Relaxed crystal structures

Cs2KEuCl6 (Fm-3m), relaxed in r2SCAN+rVV10:
{"group": "Fm-3m", "cell": {"a": 11.167}, "sites": [["Cs", "8c", 0.25, 0.25, 0.25], ["K", "4a", 0, 0, 0], ["Eu", "4b", 0.5, 0.5, 0.5], ["Cl", "24e", 0.2617, 0, 0]]}

Cs2LiAcCl6 (Fm-3m), relaxed in r2SCAN+rVV10:
{"group": "Fm-3m", "cell": {"a": 10.767}, "sites": [["Cs", "8c", 0.25, 0.25, 0.25], ["Li", "4a", 0, 0, 0], ["Ac", "4b", 0.5, 0.5, 0.5], ["Cl", "24e", 0.2362, 0, 0]]}

Cs2NaCeCl6 (Fm-3m), relaxed in r2SCAN+rVV10:
{"group": "Fm-3m", "cell": {"a": 10.842}, "sites": [["Cs", "8c", 0.25, 0.25, 0.25], ["Na", "4a", 0, 0, 0], ["Ce", "4b", 0.5, 0.5, 0.5], ["Cl", "24e", 0.2484, 0, 0]]}

Cs2NaUCl6 (Fm-3m), relaxed in r2SCAN+rVV10:
{"group": "Fm-3m", "cell": {"a": 10.843}, "sites": [["Cs", "8c", 0.25, 0.25, 0.25], ["Na", "4a", 0, 0, 0], ["U", "4b", 0.5, 0.5, 0.5], ["Cl", "24e", 0.2483, 0, 0]]}

Cs2NaNpCl6 (Fm-3m), relaxed in r2SCAN+rVV10:
{"group": "Fm-3m", "cell": {"a": 10.821}, "sites": [["Cs", "8c", 0.25, 0.25, 0.25], ["Na", "4a", 0, 0, 0], ["Np", "4b", 0.5, 0.5, 0.5], ["Cl", "24e", 0.2489, 0, 0]]}

Cs2CaYbCl6 (Fm-3m), relaxed in r2SCAN+rVV10:
{"group": "Fm-3m", "cell": {"a": 10.726}, "sites": [["Cs", "8c", 0.25, 0.25, 0.25], ["Ca", "4a", 0, 0, 0], ["Yb", "4b", 0.5, 0.5, 0.5], ["Cl", "24e", 0.2501, 0, 0]]}

Cs2NaCmCl6 (Fm-3m), relaxed in r2SCAN+rVV10:
{"group": "Fm-3m", "cell": {"a": 10.749}, "sites": [["Cs", "8c", 0.25, 0.25, 0.25], ["Na", "4a", 0, 0, 0], ["Cm", "4b", 0.5, 0.5, 0.5], ["Cl", "24e", 0.2506, 0, 0]]}

Cs2CaEuCl6 (Fm-3m), relaxed in r2SCAN+rVV10:
{"group": "Fm-3m", "cell": {"a": 10.944}, "sites": [["Cs", "8c", 0.25, 0.25, 0.25], ["Ca", "4a", 0, 0, 0], ["Eu", "4b", 0.5, 0.5, 0.5], ["Cl", "24e", 0.2448, 0, 0]]}

Cs2NaCmCl6 (Fm-3m), relaxed in r2SCAN:
{"group": "Fm-3m", "cell": {"a": 10.87}, "sites": [["Cs", "8c", 0.25, 0.25, 0.25], ["Na", "4a", 0, 0, 0], ["Cm", "4b", 0.5, 0.5, 0.5], ["Cl", "24e", 0.2522, 0, 0]]}
